Relaxed structures: Pnma PtSi(100) on Fd-3m HfW2(100)

4 cells of PtSi(100) on 3 of HfW2(100), with [010] along [001]; the film is strained by +4.8% and −4.4% in the plane and +0.0% along its normal. The learned potential PET-MAD placed the film on the substrate, for up to three pairs of terminations. DFT then relaxed up to 6 Å on each side of the interface, with the rest of the substrate held and the rest of the film rigid, and the same atoms of each slab alone.

The interface (21 Hf, 40 Pt, 40 Si and 42 W atoms), relaxed in r2SCAN+rVV10:
143
Lattice="5.3444 5.3444 0 -10.6888 5.3444 0 0 0 40.32" pbc="T T F"
Hf -5.333 2.675 7.078
Hf 0.011 2.675 7.078
Hf -5.333 8.019 7.078
W -8.007 4.025 7.795
W -2.662 4.025 7.795
W 2.682 4.025 7.795
W -8.011 6.67 7.797
W -2.667 6.67 7.797
W 2.678 6.67 7.797
Hf -10.684 5.343 8.733
Hf -5.339 5.343 8.733
Hf 0.005 5.343 8.733
W -4.005 2.674 9.662
W -1.333 2.673 9.661
W 1.34 2.674 9.662
W -6.677 8.017 9.661
W -4.005 8.018 9.662
W -1.333 8.017 9.661
Hf -8.015 5.344 10.592
Hf -2.67 5.344 10.592
Hf 2.674 5.344 10.592
W 0.002 1.332 11.549
W -5.343 4.011 11.549
W 0.001 4.011 11.549
W -5.343 6.677 11.549
W 0.002 6.677 11.549
W -5.343 9.355 11.549
Hf -2.672 2.672 12.496
Hf 2.672 2.672 12.496
Hf -2.672 8.017 12.496
W -9.353 5.344 13.44
W -6.681 5.344 13.44
W -4.008 5.344 13.44
W -1.336 5.344 13.44
W 1.336 5.344 13.44
W 4.008 5.344 13.44
Hf -5.356 2.68 14.387
Hf -0.004 2.665 14.386
Hf -5.35 8.017 14.41
W -2.661 1.337 15.337
W -2.675 4.012 15.332
W 2.699 4.023 15.337
W -8.007 6.666 15.338
W -2.69 6.673 15.336
W -2.688 9.346 15.346
Hf -0.001 5.347 16.25
Hf -5.361 5.349 16.328
Hf -5.338 10.683 16.319
W 1.336 2.677 17.119
W -4.036 2.69 17.165
W -6.646 8.029 17.247
W -1.337 7.988 17.202
W -1.338 2.675 17.261
W -4.05 7.996 17.252
Hf -8.02 5.356 18.132
Hf -2.719 5.349 18.152
Hf 2.735 5.342 18.201
W 0.117 4.084 18.953
W 0.054 6.61 19.026
W 0.059 1.311 19.194
W -5.456 4.028 19.183
W -5.431 6.65 19.331
W -5.16 9.43 19.251
Si -8.237 7.794 19.386
Si -2.634 8.251 19.438
Si -3.009 2.71 19.483
Si -1.309 5.233 20.637
Pt 3.601 3.678 20.992
Pt -3.514 4.766 21.027
Pt 2.827 6.328 21.096
Pt -6.427 4.956 21.449
Pt -0.86 7.47 21.388
Pt -3.788 7.65 21.441
Pt 0.145 3.426 21.507
Pt 0.28 0.527 21.599
Si 0.741 5.763 22.113
Si -6.06 7.173 22.076
Si -2.113 3.046 22.158
Si -8.66 4.481 22.212
Si -5.433 3.612 23.142
Si 3.927 4.94 23.094
Si -2.764 6.241 23.072
Si 1.243 2.159 23.193
Pt -3.257 3.985 24.016
Pt -7.265 7.993 24
Pt 2.268 6.44 24.081
Pt -0.594 6.657 24.082
Pt -0.396 3.752 24.216
Pt -7.094 5.085 24.201
Pt -9.928 5.305 24.221
Pt -4.41 7.744 24.181
Si -0.879 1.576 25.042
Si 1.844 4.26 25.011
Si -4.858 5.578 25.023
Si -2.2 8.248 25.032
Si -4.1 2.38 25.941
Si -1.427 5.052 25.941
Si -8.108 6.388 25.941
Si -5.436 9.06 25.941
Pt 0.366 0.598 26.85
Pt 3.038 3.27 26.85
Pt -3.642 4.606 26.85
Pt -0.97 7.279 26.85
Pt 0.186 3.45 26.947
Pt -6.494 4.786 26.947
Pt 2.858 6.122 26.947
Pt -3.822 7.458 26.947
Si -2.032 3.002 27.852
Si 0.64 5.674 27.852
Si -6.04 7.01 27.852
Si -3.368 9.682 27.852
Si 1.277 2.359 28.794
Si -5.404 3.696 28.794
Si 3.949 5.032 28.794
Si -2.731 6.368 28.794
Pt -3.191 4.154 29.619
Pt -9.872 5.49 29.619
Pt -0.519 6.826 29.619
Pt -7.199 8.162 29.619
Pt -0.339 3.976 29.735
Pt -7.02 5.312 29.735
Pt 2.333 6.649 29.735
Pt -4.348 7.985 29.735
Si -0.773 1.738 30.715
Si 1.899 4.41 30.715
Si -4.781 5.747 30.715
Si -2.109 8.419 30.715
Si -4.078 2.376 31.665
Si -1.406 5.048 31.665
Si -8.086 6.385 31.665
Si -5.414 9.057 31.665
Pt 0.435 0.533 32.436
Pt 3.107 3.206 32.436
Pt -3.574 4.542 32.436
Pt -0.901 7.214 32.436
Pt 0.202 3.438 32.544
Pt -6.479 4.774 32.544
Pt 2.874 6.11 32.544
Pt -3.806 7.446 32.544
Si -1.982 2.95 33.29
Si 0.69 5.623 33.29
Si -5.991 6.959 33.29
Si -3.318 9.631 33.29

The strained slab of Pnma PtSi(100) alone (40 Pt and 40 Si atoms), relaxed in r2SCAN+rVV10:
80
Lattice="5.3444 5.3444 0 -10.6888 5.3444 0 0 0 25.92" pbc="T T F"
Si -3.878 2.871 6.522
Si -1.206 5.544 6.522
Si -7.886 6.88 6.52
Si -5.214 9.552 6.52
Pt 0.645 1.042 7.308
Pt 3.317 3.714 7.309
Pt -3.364 5.051 7.309
Pt -0.691 7.723 7.308
Pt -2.296 1.278 7.449
Pt 0.376 3.951 7.449
Pt -6.305 5.287 7.449
Pt -3.632 7.96 7.449
Si -1.778 3.414 8.196
Si -8.458 4.75 8.197
Si 0.894 6.087 8.197
Si -5.786 7.422 8.197
Si 1.434 2.516 9.126
Si -5.247 3.853 9.126
Si 4.106 5.188 9.126
Si -2.575 6.525 9.126
Pt -3.084 4.202 10.115
Pt -9.765 5.537 10.115
Pt -0.412 6.874 10.115
Pt -7.093 8.21 10.115
Pt -0.26 3.972 10.265
Pt -6.941 5.308 10.265
Pt 2.412 6.644 10.265
Pt -4.269 7.98 10.265
Si -0.671 1.795 11.068
Si 2.002 4.468 11.068
Si -4.679 5.804 11.068
Si -2.007 8.476 11.068
Si -3.865 2.683 12.007
Si -1.193 5.355 12.007
Si -7.874 6.691 12.007
Si -5.201 9.363 12.007
Pt 0.6 0.901 12.915
Pt 3.273 3.573 12.915
Pt -3.408 4.91 12.915
Pt -0.736 7.582 12.915
Pt 0.421 3.753 13.012
Pt -6.26 5.089 13.012
Pt 3.093 6.425 13.012
Pt -3.588 7.761 13.012
Si -1.798 3.305 13.917
Si -8.478 4.641 13.917
Si 0.875 5.977 13.917
Si -5.806 7.313 13.917
Si 1.511 2.662 14.859
Si -5.169 3.998 14.859
Si 4.183 5.335 14.859
Si -2.497 6.671 14.859
Pt -2.957 4.457 15.684
Pt -9.637 5.793 15.684
Pt -0.285 7.129 15.684
Pt -6.965 8.465 15.684
Pt -2.777 1.607 15.8
Pt -0.105 4.279 15.8
Pt -6.786 5.615 15.8
Pt -4.113 8.288 15.8
Si -0.539 2.041 16.78
Si 2.134 4.713 16.78
Si -4.547 6.05 16.78
Si -1.875 8.722 16.78
Si -3.844 2.679 17.73
Si -1.171 5.351 17.73
Si -7.852 6.688 17.73
Si -5.18 9.36 17.73
Pt 0.669 0.837 18.501
Pt 3.341 3.509 18.501
Pt -3.339 4.845 18.501
Pt -0.667 7.517 18.501
Pt 0.436 3.741 18.609
Pt -6.244 5.077 18.609
Pt 3.108 6.413 18.609
Pt -3.572 7.749 18.609
Si -1.748 3.253 19.355
Si -8.428 4.59 19.355
Si 0.924 5.926 19.355
Si -5.756 7.262 19.355

The interface (21 Hf, 40 Pt, 40 Si and 42 W atoms), relaxed in r2SCAN+rVV10:
143
Lattice="5.3444 5.3444 0 -10.6888 5.3444 0 0 0 40.32" pbc="T T F"
W -8.012 4.111 7.148
W -2.668 4.111 7.148
W 2.676 4.111 7.148
W -8.011 6.581 7.15
W -2.667 6.581 7.15
W 2.677 6.581 7.15
Hf -10.683 5.346 7.998
Hf -5.339 5.346 7.998
Hf 0.006 5.346 7.998
W -4.009 2.676 8.872
W -1.326 2.672 8.872
W 1.336 2.676 8.872
W -6.67 8.017 8.872
W -4.009 8.021 8.872
W -1.326 8.017 8.872
Hf -8.012 5.344 9.819
Hf -2.668 5.344 9.819
Hf 2.676 5.344 9.819
W 0.002 1.333 10.772
W -5.342 4.009 10.774
W 0.003 4.009 10.774
W -5.342 6.678 10.772
W 0.002 6.678 10.772
W -5.342 9.354 10.774
Hf -2.672 2.673 11.705
Hf 2.672 2.673 11.705
Hf -2.672 8.017 11.705
W -9.353 5.344 12.674
W -6.681 5.344 12.674
W -4.008 5.344 12.674
W -1.336 5.344 12.674
W 1.336 5.344 12.674
W 4.008 5.344 12.674
Hf -5.344 2.672 13.618
Hf 0 2.672 13.618
Hf -5.344 8.017 13.618
W -2.672 1.338 14.547
W -2.675 4.023 14.543
W 2.676 3.991 14.559
W -8.014 6.67 14.579
W -2.677 6.694 14.572
W -2.677 9.35 14.579
Hf -5.343 5.348 15.539
Hf 0 5.366 15.501
Hf -5.345 10.682 15.526
W -4.043 2.705 16.409
W -1.331 2.711 16.419
W 1.32 2.677 16.46
W -6.685 7.988 16.496
W -4.03 8.015 16.511
W -1.334 8.021 16.507
Hf 2.66 5.384 17.242
Hf -2.679 5.399 17.292
Hf -8.012 5.305 17.356
W 0.022 4.193 18.271
W -5.455 9.461 18.274
W -0.072 1.402 18.38
W -5.274 4.055 18.387
W 0.061 6.749 18.515
W -5.343 6.65 18.554
Hf -2.716 2.764 18.968
Hf 2.606 2.661 19.165
Hf -2.607 7.913 19.233
Si 1.98 5.432 19.819
Pt -9.161 5.172 19.947
Si -6.847 5.052 19.979
Pt -3.245 5.299 20.126
Si -0.48 3.147 20.47
Si -4.868 8.36 20.562
Pt -0.224 5.482 21.033
Pt -5.735 3.041 21.125
Pt 3.86 4.488 21.233
Pt -6.586 6.922 21.354
Pt 1.197 1.89 21.529
Pt -2.712 2.887 21.564
Si -4.928 5.229 21.992
Si -2.649 7.841 22.046
Si 1.638 4.113 22.086
Si -1.045 1.284 22.253
Si -1.761 4.689 22.873
Si 0.834 7.277 22.939
Si -8.344 5.866 23.071
Si -5.712 8.619 23.075
Pt 0.475 5.08 23.923
Pt -3.322 6.184 23.903
Pt -3.51 9.047 23.937
Pt -6.003 3.531 24.016
Pt 3.336 4.826 24.045
Pt -6.169 6.391 24.024
Pt -2.222 2.362 24.14
Pt 0.65 2.122 24.166
Si -3.823 4.009 24.917
Si -10.49 5.268 24.939
Si -1.163 6.67 24.914
Si -7.818 7.965 24.926
Si -0.473 3.339 25.837
Si -7.153 4.675 25.837
Si 2.2 6.011 25.837
Si -4.481 7.347 25.837
Pt -2.688 2.894 26.745
Pt -0.015 5.566 26.745
Pt -6.696 6.902 26.745
Pt -4.024 9.574 26.745
Pt 1.141 1.737 26.843
Pt -5.54 3.073 26.843
Pt 3.813 4.409 26.843
Pt -2.867 5.746 26.843
Si -1.077 1.289 27.747
Si 1.595 3.961 27.747
Si -5.086 5.297 27.747
Si -2.413 7.969 27.747
Si -1.777 4.655 28.69
Si -8.457 5.991 28.69
Si 0.895 7.327 28.69
Si -5.785 8.663 28.69
Pt -2.237 2.441 29.515
Pt 0.436 5.113 29.515
Pt -6.245 6.449 29.515
Pt -3.573 9.121 29.515
Pt 0.615 2.263 29.631
Pt -6.065 3.6 29.631
Pt 3.287 4.936 29.631
Pt -3.393 6.272 29.631
Si -3.827 4.034 30.611
Si -10.507 5.37 30.611
Si -1.155 6.706 30.611
Si -7.835 8.042 30.611
Si -0.451 3.336 31.561
Si -7.132 4.672 31.561
Si 2.221 6.008 31.561
Si -4.459 7.344 31.561
Pt -2.619 2.829 32.332
Pt 0.054 5.501 32.332
Pt -6.627 6.837 32.332
Pt -3.955 9.509 32.332
Pt 1.157 1.725 32.44
Pt -5.524 3.061 32.44
Pt 3.829 4.397 32.44
Pt -2.852 5.733 32.44
Si -1.028 1.238 33.186
Si 1.645 3.91 33.186
Si -5.036 5.246 33.186
Si -2.364 7.918 33.186
